Relaxed point defects in Mg2GeO4 (Pnma)

Each is one defect in a periodic cell, named by the atoms that it adds and removes. Nearby atoms may have rearranged, and its site needn't be the most stable one. Unless it was free, the lattice is the bulk crystal's, which may come from another functional.

One O vacancy (Ge16Mg32O63, charge +2), relaxed in r2SCAN:
111
Lattice="0 -6.0233 -9.8262 0 6.0233 -9.8262 10.2929 -6.0233 0" pbc="T T T"
Ge 0.934 -1.537 -17.507
Mg 5.179 -3.019 -17.185
Ge 9.331 -4.519 -16.884
O 6.096 -1.53 -16.167
O 8.622 -5.924 -16.052
O 0.659 1.49 -16.087
O 8.608 -3.137 -16.032
O 5.762 -4.54 -15.863
O 3.421 -3.167 -15.911
O 0.934 -1.563 -15.752
O 3.515 0.057 -15.842
Ge 4.155 -4.552 -15.045
Mg 2.847 -1.555 -14.751
Mg 10.201 -8.958 -14.651
Mg 7.455 -4.515 -14.702
Mg 0.01 -0.009 -14.729
Mg 0.018 2.974 -14.732
Ge 6.121 -1.531 -14.416
O 9.354 -4.535 -13.742
O 6.841 -6.126 -13.583
O 6.845 -2.916 -13.568
O 4.519 -1.523 -13.591
O 9.665 -7.504 -13.37
O 1.661 -2.92 -13.446
O 1.717 -0.138 -13.431
O 4.168 -4.519 -13.296
Ge 0.993 -1.517 -12.572
Mg 7.946 -7.496 -12.27
Mg 5.118 -6.02 -12.285
Mg 2.283 -4.529 -12.305
Mg 5.139 -3.021 -12.279
Mg 5.179 0.008 -12.288
Mg 2.334 1.514 -12.333
Mg 7.972 -1.527 -12.234
Ge 9.308 -4.515 -11.997
O 6.085 -7.505 -11.271
O 6.085 -1.513 -11.259
O 8.537 -9.137 -11.16
O 0.631 1.522 -11.183
O 8.615 -5.922 -11.138
O 0.6 -4.446 -11.124
O 8.572 -3.147 -11.127
O 8.6 0.122 -11.125
O 3.409 -5.9 -10.982
O 3.474 0.184 -11.036
O 5.81 1.53 -10.981
O 3.468 2.937 -10.997
O 5.733 -4.513 -10.943
O 3.389 -3.113 -10.923
O 0.974 -1.537 -10.804
O 0.946 4.526 -10.828
Ge 4.214 1.558 -10.168
Ge 4.133 -4.523 -10.12
Mg 2.941 -1.365 -9.969
Mg 10.067 -8.912 -9.882
Mg 2.839 -7.525 -9.861
Mg 10.264 -2.998 -9.853
Mg 0.041 0.028 -9.928
Mg 0.013 -5.996 -9.83
Mg 7.437 -4.526 -9.837
Mg 7.446 1.486 -9.796
Ge 6.128 -7.522 -9.525
Ge 6.142 -1.529 -9.514
O 9.326 -4.549 -8.862
O 9.397 -10.472 -8.809
O 6.897 -8.899 -8.678
O 4.531 -7.535 -8.689
O 6.856 -6.133 -8.667
O 6.853 -2.922 -8.654
O 4.523 -1.521 -8.708
O 6.861 -0.13 -8.673
O 1.88 -0.165 -8.637
O 1.694 -6.165 -8.496
O 9.644 -1.497 -8.523
O 1.662 3.102 -8.53
O 9.801 -7.444 -8.42
O 4.12 -4.522 -8.363
O 4.264 1.52 -8.418
Mg 2.453 1.589 -7.487
Mg 5.187 -6.036 -7.366
Mg 5.135 -3.02 -7.376
Mg 7.981 -1.492 -7.351
Ge 0.811 -0.754 -7.386
Mg 5.163 -0.009 -7.382
Mg 7.948 -7.583 -7.321
Mg 2.39 -4.798 -7.212
Ge 9.183 -4.579 -7.131
O 0.609 0.986 -6.587
O 6.106 -1.519 -6.369
O 8.52 -5.937 -6.196
O 8.722 -3.145 -6.228
O 5.804 -4.514 -6.061
O 3.426 -3.195 -6.088
O 3.425 0.095 -6.101
O 0.974 -1.571 -5.878
Ge 4.222 -4.53 -5.205
Mg 2.848 -1.554 -4.95
Mg 10.194 -6.094 -4.794
Mg 7.427 -4.538 -4.837
Ge 6.128 -1.486 -4.62
O 9.347 -4.513 -3.91
O 6.865 -2.879 -3.781
O 4.522 -1.501 -3.806
O 6.852 -6.157 -3.749
O 9.66 -7.588 -3.553
O 1.722 -2.9 -3.619
O 1.644 -0.105 -3.599
O 4.238 -4.505 -3.468
Ge 0.99 -1.529 -2.749
Mg 5.169 -2.988 -2.473
Ge 9.306 -4.51 -2.147

One O vacancy (Ge16Mg32O63, charge +1, atomic moments summing to 0.6 μB), loosely relaxed in r2SCAN:
111
Lattice="0 -6.0233 -9.8262 0 6.0233 -9.8262 10.2929 -6.0233 0" pbc="T T T"
Ge 0.958 -1.497 -17.493
Mg 5.139 -3.011 -17.203
Ge 9.408 -4.518 -16.911
O 6.112 -1.509 -16.187
O 8.67 -5.899 -16.032
O 8.671 -3.137 -16.032
O 5.774 -4.519 -15.881
O 3.444 -3.126 -15.904
O 3.412 0.135 -15.926
O 0.913 -1.465 -15.739
Ge 4.165 -4.52 -15.056
Mg 2.828 -1.505 -14.783
Mg 7.441 -4.519 -14.722
Mg 10.134 -6.165 -14.62
Mg 10.133 -2.874 -14.619
Ge 6.131 -1.492 -14.437
O 9.371 -4.52 -13.743
O 6.873 -6.153 -13.603
O 6.872 -2.885 -13.603
O 4.52 -1.5 -13.628
O 9.656 -7.614 -13.357
O 1.724 -2.9 -13.45
O 1.639 -0.118 -13.446
O 4.213 -4.52 -13.307
Ge 0.994 -1.536 -12.57
Mg 5.156 -6.03 -12.305
Mg 2.32 -4.52 -12.315
Mg 5.155 -3.009 -12.305
Mg 5.137 0.001 -12.288
Mg 2.294 1.503 -12.325
Mg 7.966 -7.555 -12.223
Mg 7.965 -1.482 -12.223
Ge 9.331 -4.519 -11.973
O 6.084 -7.532 -11.273
O 6.083 -1.507 -11.273
O 0.62 -4.519 -11.164
O 8.579 -9.159 -11.11
O 8.607 -5.914 -11.141
O 8.608 -3.123 -11.142
O 8.577 0.121 -11.109
O 0.635 1.504 -11.144
O 3.455 -5.911 -10.985
O 5.802 -4.52 -10.996
O 3.457 -3.127 -10.985
O 3.434 0.112 -10.995
O 5.758 1.504 -10.963
O 3.435 2.897 -10.996
O 0.963 -1.524 -10.823
O 0.962 4.533 -10.822
Ge 4.209 -4.519 -10.171
Ge 4.153 1.504 -10.145
Mg 2.848 -7.538 -9.863
Mg 2.848 -1.501 -9.863
Mg 10.271 -9.041 -9.832
Mg 7.469 -4.519 -9.803
Mg 0.008 -0.006 -9.826
Mg 10.27 0.004 -9.831
Mg 7.431 1.505 -9.792
Mg 0.007 3.014 -9.826
Ge 6.122 -7.531 -9.524
Ge 6.122 -1.506 -9.524
O 9.307 -10.541 -8.83
O 9.358 -4.519 -8.815
O 6.841 -8.916 -8.664
O 4.518 -7.519 -8.695
O 6.858 -6.14 -8.684
O 6.856 -2.898 -8.683
O 4.518 -1.517 -8.694
O 6.842 -0.121 -8.664
O 9.661 -7.529 -8.508
O 1.649 -6.085 -8.473
O 1.649 -2.954 -8.472
O 9.66 -1.507 -8.508
O 1.707 -0.145 -8.514
O 1.706 3.153 -8.514
O 4.276 -4.519 -8.421
O 4.191 1.505 -8.395
Ge 0.959 -1.518 -7.667
Mg 2.485 -4.52 -7.526
Mg 7.984 -7.52 -7.362
Mg 5.188 -6.025 -7.379
Mg 5.187 -3.012 -7.378
Mg 7.984 -1.516 -7.362
Mg 5.138 -0.003 -7.378
Mg 2.315 1.504 -7.41
Ge 9.315 -4.519 -7.066
O 6.112 -1.504 -6.361
O 8.602 -5.913 -6.214
O 8.603 -3.124 -6.214
O 0.633 1.504 -6.244
O 3.411 -3.15 -6.099
O 3.442 0.111 -6.078
O 5.766 -4.519 -6.041
O 0.912 -1.55 -5.913
Ge 4.16 -4.519 -5.227
Mg 2.828 -1.51 -4.957
Mg 7.462 -4.519 -4.872
Mg 0.019 0.026 -4.906
Mg 0.019 2.981 -4.906
Ge 6.131 -1.521 -4.611
O 9.346 -4.52 -3.896
O 6.84 -6.127 -3.751
O 6.839 -2.911 -3.752
O 4.52 -1.514 -3.802
O 1.636 -2.898 -3.618
O 1.725 -0.116 -3.623
O 9.655 -7.447 -3.53
O 4.173 -4.519 -3.481
Ge 0.993 -1.479 -2.743
Mg 5.137 -3.016 -2.462
Ge 9.299 -4.519 -2.146

One O vacancy (Ge40Mg80O159), relaxed in r2SCAN:
279
Lattice="-10.2929 -6.0233 9.8262 10.2929 -6.0233 9.8262 0 6.0233 14.7394" pbc="T T T"
Mg -2.321 -1.515 2.492
O 0.943 -1.511 3.898
Mg 2.831 -1.521 4.892
Mg -0.014 -0.008 4.92
O -3.456 -2.902 6.078
O 1.694 -2.906 6.214
O -0.632 -1.514 6.242
O 1.697 -0.122 6.212
Ge 0.975 -1.513 7.062
Mg -5.162 -3.001 7.379
Mg 5.143 -3.02 7.373
Mg -2.314 -1.508 7.406
Ge -0.984 -4.521 7.684
Ge -0.976 1.506 7.677
O -4.206 -1.499 8.39
O 0.622 -4.521 8.503
O -1.706 -3.128 8.533
O -1.7 0.114 8.526
O 0.628 1.499 8.503
O -4.54 -4.506 8.712
O 5.762 -4.531 8.693
O 3.441 -3.132 8.668
O 3.447 0.108 8.672
O 0.943 -1.512 8.811
Ge -6.146 -4.505 9.528
Ge 4.158 -4.525 9.516
Mg 10.287 -6.018 9.828
Mg -0.003 -3.016 9.83
Mg 2.836 -1.511 9.796
Mg -0.002 -0.004 9.826
Mg 0.001 3.007 9.824
Mg -2.838 -4.518 9.864
Mg 7.43 -4.544 9.858
Ge -4.167 -1.508 10.14
O -0.949 -4.521 10.849
O -0.946 1.502 10.846
O 6.839 -6.15 10.987
O -3.456 -6.133 10.988
O -3.457 -2.905 10.99
O 6.852 -2.91 10.976
O -5.779 -1.504 10.951
O 4.525 -1.511 10.957
O -3.444 -0.117 10.986
O -8.599 -6.138 11.142
O 1.694 -6.139 11.127
O 1.695 -2.903 11.126
O 1.696 -0.119 11.126
O -0.633 -1.51 11.155
O -6.143 -4.508 11.282
O 4.2 -4.523 11.265
Ge 0.975 -1.511 11.974
Mg 2.311 -4.521 12.249
Mg 2.312 1.499 12.249
Mg -2.311 -7.536 12.321
Mg -5.139 -6.023 12.285
Mg 5.141 -6.031 12.284
Mg -5.156 -3.007 12.288
Mg 5.157 -3.016 12.281
Mg -2.313 -1.513 12.326
Mg -5.144 0.001 12.285
Mg -7.954 -4.636 12.368
Ge -0.977 -4.524 12.6
Ge 9.305 -4.523 12.591
Ge -0.98 1.498 12.596
O -4.204 -7.531 13.299
O 6.086 -7.537 13.303
O -4.205 -1.51 13.302
O 6.105 -1.51 13.294
O -1.7 -5.916 13.448
O 8.59 -5.92 13.436
O -9.671 -4.544 13.411
O 0.628 -4.523 13.419
O 8.583 -3.143 13.446
O -1.701 0.108 13.446
O 0.627 1.502 13.415
O -1.701 2.891 13.443
O -1.698 -3.133 13.45
O -6.826 -5.923 13.605
O 3.443 -5.911 13.583
O -4.507 -4.519 13.607
O 5.775 -4.525 13.605
O -6.85 -3.156 13.589
O 3.45 -3.125 13.575
O 3.447 0.112 13.579
O 0.944 -7.533 13.726
O 0.943 -1.512 13.724
O 0.941 4.522 13.727
Ge 4.169 -4.517 14.424
Ge 4.166 1.503 14.428
Ge -6.096 -4.522 14.45
Mg 2.833 -7.53 14.708
Mg 0.001 -6.031 14.746
Mg -0.001 -3.02 14.748
Mg -7.494 -1.504 14.678
Mg 2.836 -1.508 14.703
Mg -0.002 -0.006 14.742
Mg -0.007 3.007 14.738
Mg -2.825 -4.521 14.786
Mg 7.459 -4.514 14.773
Mg -2.841 1.498 14.777
Ge -4.177 -7.534 15.048
Ge 6.132 -1.502 15.042
Ge 6.121 -7.532 15.052
Ge -4.181 -1.51 15.054
O -0.939 -4.532 15.773
O 9.351 -4.514 15.753
O -0.949 1.501 15.761
O -3.455 -8.927 15.889
O -5.779 -7.535 15.876
O 4.517 -7.522 15.877
O -3.453 -6.143 15.898
O 6.85 -6.14 15.895
O -3.456 -2.904 15.899
O 6.847 -2.895 15.896
O -5.788 -1.516 15.866
O 4.522 -1.501 15.86
O -3.454 -0.121 15.902
O -3.452 3.116 15.902
O 1.699 -8.931 16.036
O -8.594 -2.907 16.039
O 1.698 -2.902 16.038
O 1.696 -0.119 16.038
O 1.691 3.121 16.037
O -0.629 -7.543 16.074
O 1.696 -6.151 16.051
O -0.631 -1.51 16.067
O -0.637 4.515 16.062
O -6.086 -4.527 16.195
O 4.206 -4.508 16.172
O 4.195 1.507 16.178
Ge 0.977 -7.546 16.894
Ge 0.975 -1.511 16.887
Ge 0.962 4.504 16.888
Mg -2.327 -7.527 17.218
Mg -5.147 -6.033 17.207
Mg 5.164 -6.004 17.187
Mg -7.984 -4.521 17.166
Mg 2.316 -4.515 17.158
Mg -5.148 -3.014 17.204
Mg 5.152 -2.999 17.183
Mg -2.313 -1.524 17.235
Mg 7.985 -1.506 17.227
Mg -5.156 -0.006 17.198
Mg 5.147 0 17.191
Mg 2.308 1.499 17.162
Ge -1.001 -10.567 17.492
Ge -0.959 -4.55 17.526
Ge -0.983 1.495 17.511
O -4.204 -7.536 18.214
O -4.204 -1.509 18.219
O 6.095 -1.501 18.212
O 0.593 -10.513 18.337
O -1.769 -9.178 18.318
O 0.645 -4.54 18.344
O 0.625 1.498 18.329
O -1.686 -5.939 18.369
O -1.69 -3.149 18.356
O 8.597 -3.127 18.356
O -1.704 0.103 18.359
O -1.702 2.891 18.356
O 3.415 -9.121 18.543
O 3.469 -5.863 18.457
O -4.516 -4.525 18.528
O 5.789 -4.499 18.515
O -6.843 -3.131 18.5
O 3.458 -3.102 18.484
O -6.849 0.112 18.502
O 3.444 0.113 18.49
O -4.525 1.501 18.531
O 5.77 1.505 18.519
O 3.443 2.896 18.495
O 0.952 -7.568 18.65
O -9.346 -1.512 18.633
O 0.943 -1.514 18.636
Ge -6.122 -4.524 19.346
Ge 4.186 -4.483 19.337
Ge 4.166 1.502 19.34
Ge -6.132 1.504 19.352
Mg -0.204 -8.973 19.591
Mg 2.865 -7.385 19.575
Mg -7.462 -1.511 19.619
Mg 2.83 -1.503 19.619
Mg 0.036 -6.05 19.736
Mg -2.828 -4.525 19.694
Mg 7.464 -4.516 19.687
Mg 0.005 -3.026 19.657
Mg -0.003 -0.013 19.661
Mg -2.84 1.501 19.692
Mg -0.004 3.003 19.656
Ge -4.161 -7.535 19.966
Ge -4.174 -1.506 19.97
Ge 6.124 -1.506 19.962
O -0.954 -10.541 20.664
O -0.945 -4.523 20.675
O -0.95 1.499 20.674
O -3.441 -6.143 20.811
O -3.453 -2.899 20.814
O 6.841 -2.901 20.812
O -5.781 -1.503 20.789
O 4.516 -1.508 20.779
O -3.455 -0.113 20.819
O 6.844 -0.115 20.813
O 1.725 -6.225 20.94
O 1.703 -2.917 20.948
O -0.583 -7.58 20.979
O -8.597 -2.902 20.954
O -0.628 -1.518 20.982
O 9.659 -1.512 20.98
O -8.604 -0.115 20.959
O 1.698 -0.129 20.953
O -6.092 -4.522 21.096
O 4.205 -4.523 21.083
O -6.105 1.514 21.105
O 4.195 1.5 21.09
Ge 1.147 -7.822 21.729
Ge -9.322 -1.512 21.801
Ge 0.981 -1.529 21.799
Mg -2.26 -7.529 22.138
Mg -5.135 -6.027 22.111
Mg 2.292 -4.597 22.058
Mg -5.149 -3.013 22.111
Mg 5.133 -3.014 22.11
Mg -2.312 -1.513 22.147
Mg 7.972 -1.522 22.143
Mg -5.157 0.005 22.116
Mg 5.137 -0.008 22.108
Mg 2.305 1.494 22.075
Ge -0.975 -4.524 22.425
O -4.211 -1.501 23.13
O 6.086 -1.511 23.128
O 0.629 -4.505 23.239
O -1.715 -5.902 23.272
O -1.701 -3.126 23.271
O -1.71 0.113 23.272
O 8.586 0.094 23.268
O 3.458 -5.915 23.402
O -4.521 -4.516 23.438
O 5.774 -4.517 23.435
O -6.85 -3.126 23.409
O 3.445 -3.129 23.408
O -6.87 0.129 23.416
O 3.438 0.106 23.406
O 0.937 -7.525 23.511
O 0.942 -1.507 23.55
Ge 4.165 -4.519 24.254
Mg 0.009 -9.015 24.544
Mg 0.015 -6.046 24.524
Mg -7.463 -1.51 24.533
Mg 2.828 -1.515 24.531
Mg -2.829 -4.522 24.597
Mg 0.002 -3.019 24.565
Mg -0.004 -0.006 24.567
Ge -4.173 -1.505 24.879
Ge 6.115 -1.519 24.878
O -0.939 -4.528 25.578
O -3.448 -6.135 25.726
O -3.453 -2.897 25.725
O -5.781 -1.498 25.699
O 4.511 -1.513 25.699
O -0.629 -7.532 25.891
O 1.702 -6.141 25.862
O 1.699 -2.9 25.868
O -0.632 -1.509 25.894
O 4.198 -4.523 26.006
Ge 0.978 -7.534 26.705
Ge 0.975 -1.509 26.714
Mg 2.308 -4.524 26.985
Mg -5.151 -3.013 27.022
Mg 5.14 -3.02 27.025
Ge -0.974 -4.525 27.325
O -1.699 -5.913 28.179
O 0.629 -4.524 28.153
O -1.697 -3.133 28.177
O 3.445 -3.127 28.326
Mg -0.002 -6.033 29.471
Mg -2.837 -4.523 29.502
Mg 0 -3.02 29.475
O -0.951 -4.529 30.486
Mg 2.289 -4.519 31.909

Li in place of one Mg atom (Ge16LiMg31O64, charge +1), loosely relaxed in r2SCAN:
112
Lattice="0 -6.0233 -9.8262 0 6.0233 -9.8262 10.2929 -6.0233 0" pbc="T T T"
Ge 0.973 -1.555 -17.513
Mg 5.135 -2.997 -17.196
Ge 9.227 -4.45 -17.008
O 6.096 -1.505 -16.175
O 8.788 -5.871 -16.071
O 8.597 -3.117 -16.032
O 5.79 -4.505 -15.869
O 3.455 -3.113 -15.894
O 3.478 0.109 -15.864
O 0.938 -1.488 -15.752
Ge 4.183 -4.494 -15.036
Mg 2.85 -1.484 -14.774
Mg 7.442 -4.475 -14.675
Mg 10.196 -6.177 -14.628
Ge 6.113 -1.477 -14.425
O 9.403 -4.531 -13.765
O 6.899 -6.127 -13.602
O 6.858 -2.867 -13.579
O 4.518 -1.498 -13.588
O 9.672 -7.621 -13.356
O 1.724 -2.929 -13.432
O 1.653 -0.151 -13.413
O 4.216 -4.494 -13.288
Ge 0.998 -1.571 -12.549
Mg 7.952 -7.554 -12.26
Mg 5.169 -5.992 -12.274
Mg 2.321 -4.54 -12.286
Mg 5.146 -2.989 -12.273
Mg 5.154 0.045 -12.306
Mg 2.318 1.508 -12.347
Mg 7.965 -1.517 -12.242
Ge 9.349 -4.545 -11.991
O 6.095 -7.511 -11.269
O 6.081 -1.479 -11.26
O 8.538 -9.175 -11.154
O 8.633 -5.946 -11.155
O 8.608 -3.163 -11.151
O 0.65 1.469 -11.151
O 0.596 -4.508 -11.146
O 8.576 0.091 -11.134
O 3.454 -5.877 -10.985
O 5.785 -4.489 -10.964
O 3.438 0.192 -11.021
O 5.756 1.542 -10.979
O 3.44 2.954 -10.999
O 3.427 -3.105 -10.93
O 0.984 -1.58 -10.781
O 0.939 4.493 -10.841
Ge 4.19 -4.504 -10.116
Ge 4.162 1.575 -10.148
Mg 2.953 -1.381 -9.961
Mg 10.13 -9.04 -9.889
Mg 2.834 -7.492 -9.863
Mg 7.464 -4.516 -9.799
Mg 0.01 -0.032 -9.843
Mg 10.291 -0.032 -9.831
Mg 7.402 1.495 -9.839
Mg 0.009 2.983 -9.831
Ge 6.122 -7.527 -9.521
Ge 6.146 -1.499 -9.511
O 9.254 -10.555 -8.901
O 9.371 -4.565 -8.815
O 6.85 -8.921 -8.668
O 4.523 -7.525 -8.695
O 6.869 -6.146 -8.675
O 6.876 -2.886 -8.671
O 4.53 -1.494 -8.706
O 6.853 -0.098 -8.661
O 1.697 -6.236 -8.58
O 9.662 -7.562 -8.5
O 9.657 -1.542 -8.512
O 1.783 -0.338 -8.51
O 1.667 3.042 -8.508
O 4.258 -4.508 -8.383
O 4.19 1.506 -8.399
O 1.316 -3.312 -7.939
Ge 0.891 -1.519 -7.561
Li 2.539 -4.928 -7.502
Mg 5.16 -6.005 -7.356
Mg 5.147 -2.996 -7.356
Mg 8.003 -1.528 -7.354
Mg 5.151 0.01 -7.371
Mg 2.34 1.481 -7.377
Mg 7.932 -7.484 -7.338
Ge 9.321 -4.52 -7.064
O 0.752 -4.097 -6.779
O 6.148 -1.464 -6.365
O 8.603 -5.914 -6.218
O 8.629 -3.121 -6.211
O 0.641 1.468 -6.249
O 5.786 -4.511 -6.053
O 3.453 0.144 -6.067
O 3.562 -2.988 -6.009
O 0.91 -1.461 -5.841
Ge 4.156 -4.468 -5.255
Mg 10.225 -8.947 -4.859
Mg 10.273 -5.993 -4.872
Mg 7.438 -4.496 -4.883
Mg 2.86 -1.463 -4.915
Mg 0.044 2.971 -4.912
Ge 6.122 -1.48 -4.616
O 9.335 -4.513 -3.904
O 6.844 -6.116 -3.754
O 6.829 -2.877 -3.766
O 4.537 -1.433 -3.764
O 9.648 -7.501 -3.56
O 1.656 -2.909 -3.629
O 1.698 -0.115 -3.591
O 4.184 -4.49 -3.494
Ge 0.975 -1.51 -2.755
Mg 5.126 -2.977 -2.483
Ge 9.288 -4.545 -2.159

Li in place of one Mg atom (Ge16LiMg31O64, charge +3, atomic moments summing to 1.7 μB), loosely relaxed in r2SCAN:
112
Lattice="0 -6.0233 -9.8262 0 6.0233 -9.8262 10.2929 -6.0233 0" pbc="T T T"
Li 0.063 -0.07 -19.288
Ge 1.01 -1.516 -17.48
Mg 5.107 -3.011 -17.205
Ge 9.285 -4.547 -16.918
O 6.043 -1.499 -16.187
O 0.606 1.5 -16.106
O 8.593 -5.929 -16.011
O 8.576 -3.156 -16.047
O 5.794 -4.542 -15.908
O 3.433 -3.152 -15.886
O 3.413 0.11 -15.866
O 0.955 -1.528 -15.708
Ge 4.193 -4.553 -15.097
Mg 7.468 -4.519 -14.753
Mg 2.842 -1.511 -14.802
Mg 0.037 0.045 -14.816
Ge 6.043 -1.548 -14.449
O 9.351 -4.554 -13.696
O 6.858 -6.163 -13.565
O 6.789 -2.951 -13.622
O 4.469 -1.529 -13.584
O 1.606 -2.993 -13.401
O 1.533 -0.182 -13.403
O 4.245 -4.552 -13.344
O 9.474 -7.784 -13.215
Ge 0.954 -1.594 -12.536
Mg 2.472 -4.574 -12.441
Mg 7.909 -1.726 -12.446
Mg 5.061 -6.046 -12.285
Mg 5.139 -3.033 -12.276
Mg 5.132 -0.025 -12.277
Mg 2.316 1.495 -12.305
Mg 7.791 -7.003 -12.033
Ge 9.411 -4.396 -11.949
O 6.161 -1.507 -11.29
O 6.049 -7.501 -11.247
O 8.467 -9.167 -11.072
O 8.636 -3.026 -11.132
O 0.691 1.56 -11.114
O 3.413 -5.901 -11.015
O 8.656 -5.73 -11.022
O 0.757 -4.493 -11.037
O 5.765 -4.535 -10.965
O 3.417 -3.149 -11.023
O 3.432 0.083 -10.998
O 5.775 1.49 -10.952
O 3.442 2.886 -10.964
O 0.86 -1.571 -10.81
O 0.946 4.538 -10.838
Ge 4.155 -4.521 -10.141
Ge 4.146 1.471 -10.135
Mg 2.796 -7.519 -9.831
Mg 7.462 -4.486 -9.75
Mg 10.288 -2.943 -9.769
Mg 2.831 -1.537 -9.837
Mg 0.053 0.058 -9.785
Mg 10.118 -8.976 -9.72
Mg 7.357 1.604 -9.669
Ge 6.069 -7.483 -9.48
Ge 6.151 -1.523 -9.531
O 9.265 -10.555 -8.851
O 9.363 -4.491 -8.81
O 4.472 -7.516 -8.686
O 6.815 -6.101 -8.66
O 6.862 -2.899 -8.656
O 4.542 -1.521 -8.717
O 6.879 -0.119 -8.71
O 6.814 -8.866 -8.639
O 1.633 -2.924 -8.553
O 9.637 -7.48 -8.471
O 1.772 -6.167 -8.468
O 1.723 -0.152 -8.543
O 1.712 3.107 -8.507
O 4.178 -4.51 -8.398
O 9.68 -1.545 -8.404
O 4.215 1.481 -8.391
Ge 0.97 -1.517 -7.676
Mg 5.076 -6.02 -7.367
Mg 2.294 -4.515 -7.423
Mg 5.137 -3.027 -7.39
Mg 5.168 -0.025 -7.393
Mg 2.331 1.465 -7.439
Mg 7.95 -7.552 -7.329
Mg 8.017 -1.551 -7.327
Ge 9.336 -4.553 -7.077
O 6.145 -1.554 -6.34
O 0.658 1.401 -6.268
O 8.601 -5.956 -6.238
O 8.621 -3.181 -6.183
O 3.432 -3.127 -6.089
O 3.48 0.06 -6.079
O 5.734 -4.52 -6.047
O 0.943 -1.532 -5.928
Ge 4.127 -4.512 -5.219
Mg 7.421 -4.775 -5.095
Mg 0.173 2.885 -5.064
Mg 2.829 -1.537 -4.975
Mg 10.289 -6.081 -4.909
Mg -0.001 -3.032 -4.946
Ge 6.164 -1.517 -4.613
O 9.294 -4.534 -3.95
O 6.849 -6.212 -3.771
O 4.592 -1.609 -3.787
O 6.96 -2.987 -3.717
O 9.655 -7.543 -3.575
O 1.693 -2.925 -3.622
O 1.696 -0.135 -3.605
O 4.195 -4.535 -3.467
Ge 8.584 -3.326 -2.967
Ge 0.978 -1.54 -2.759
Mg 5.062 -3.03 -2.386
O 10.168 -5.331 -1.563

Li in place of one Mg atom (Ge16LiMg31O64, charge +2, atomic moments summing to 0.9 μB), loosely relaxed in r2SCAN:
112
Lattice="0 -6.0233 -9.8262 0 6.0233 -9.8262 10.2929 -6.0233 0" pbc="T T T"
Ge 0.971 -1.568 -17.51
Mg 5.136 -2.999 -17.199
Ge 9.231 -4.448 -17.006
O 6.087 -1.492 -16.18
O 8.786 -5.871 -16.073
O 8.597 -3.115 -16.035
O 5.791 -4.504 -15.87
O 3.458 -3.106 -15.894
O 3.476 0.118 -15.865
O 0.941 -1.489 -15.751
Ge 4.186 -4.489 -15.037
Mg 2.835 -1.5 -14.762
Mg 7.445 -4.471 -14.681
Mg 10.191 -6.177 -14.63
Ge 6.113 -1.481 -14.431
O 9.398 -4.531 -13.767
O 6.891 -6.126 -13.604
O 6.855 -2.866 -13.582
O 4.515 -1.491 -13.598
O 9.67 -7.62 -13.354
O 1.727 -2.926 -13.432
O 1.655 -0.149 -13.416
O 4.218 -4.499 -13.289
Ge 0.997 -1.568 -12.548
Mg 7.959 -7.556 -12.252
Mg 5.169 -5.988 -12.271
Mg 2.319 -4.536 -12.285
Mg 5.143 -2.99 -12.273
Mg 5.154 0.038 -12.291
Mg 2.307 1.504 -12.337
Mg 7.966 -1.524 -12.237
Ge 9.343 -4.545 -11.994
O 6.092 -7.508 -11.277
O 6.082 -1.482 -11.266
O 8.533 -9.179 -11.155
O 8.627 -5.945 -11.155
O 8.605 -3.164 -11.152
O 0.644 1.468 -11.154
O 0.597 -4.508 -11.146
O 8.575 0.089 -11.137
O 3.455 -5.877 -10.983
O 5.783 -4.489 -10.959
O 3.437 0.192 -11.019
O 5.757 1.54 -10.973
O 3.443 2.953 -10.999
O 3.427 -3.104 -10.927
O 0.982 -1.578 -10.781
O 0.939 4.489 -10.84
Ge 4.187 -4.502 -10.115
Ge 4.162 1.572 -10.144
Mg 2.946 -1.379 -9.959
Mg 10.127 -9.035 -9.894
Mg 2.83 -7.495 -9.873
Mg 7.468 -4.517 -9.805
Mg 0.009 -0.031 -9.844
Mg 10.292 -0.032 -9.835
Mg 7.408 1.498 -9.836
Mg 0.004 2.98 -9.837
Ge 6.122 -7.528 -9.528
Ge 6.151 -1.494 -9.52
O 9.264 -10.554 -8.9
O 9.37 -4.565 -8.818
O 6.848 -8.917 -8.671
O 4.52 -7.525 -8.703
O 6.861 -6.142 -8.677
O 6.88 -2.885 -8.677
O 4.534 -1.497 -8.71
O 6.859 -0.1 -8.663
O 1.697 -6.252 -8.583
O 9.661 -7.564 -8.499
O 9.658 -1.547 -8.51
O 1.787 -0.339 -8.507
O 1.665 3.03 -8.507
O 4.254 -4.504 -8.374
O 4.19 1.507 -8.396
O 1.339 -3.307 -7.904
Ge 0.885 -1.511 -7.56
Li 2.524 -4.942 -7.531
Mg 5.161 -6.011 -7.38
Mg 5.175 -2.996 -7.395
Mg 8.004 -1.521 -7.358
Mg 5.153 0.015 -7.377
Mg 2.34 1.468 -7.381
Mg 7.93 -7.487 -7.341
Ge 9.32 -4.516 -7.069
O 0.76 -4.096 -6.763
O 6.139 -1.473 -6.373
O 0.638 1.467 -6.252
O 8.595 -5.908 -6.22
O 8.623 -3.119 -6.213
O 3.454 0.147 -6.065
O 5.781 -4.497 -6.037
O 3.601 -2.976 -5.974
O 0.915 -1.46 -5.838
Ge 4.171 -4.5 -5.219
Mg 10.215 -8.947 -4.86
Mg 10.272 -5.992 -4.869
Mg 7.463 -4.495 -4.873
Mg 2.831 -1.412 -4.894
Mg 0.046 2.971 -4.909
Ge 6.139 -1.482 -4.626
O 9.337 -4.512 -3.904
O 6.832 -6.108 -3.764
O 6.826 -2.883 -3.772
O 4.539 -1.453 -3.791
O 9.645 -7.502 -3.559
O 1.66 -2.906 -3.632
O 1.698 -0.114 -3.586
O 4.184 -4.489 -3.475
Ge 0.97 -1.51 -2.752
Mg 5.137 -2.98 -2.47
Ge 9.29 -4.546 -2.159
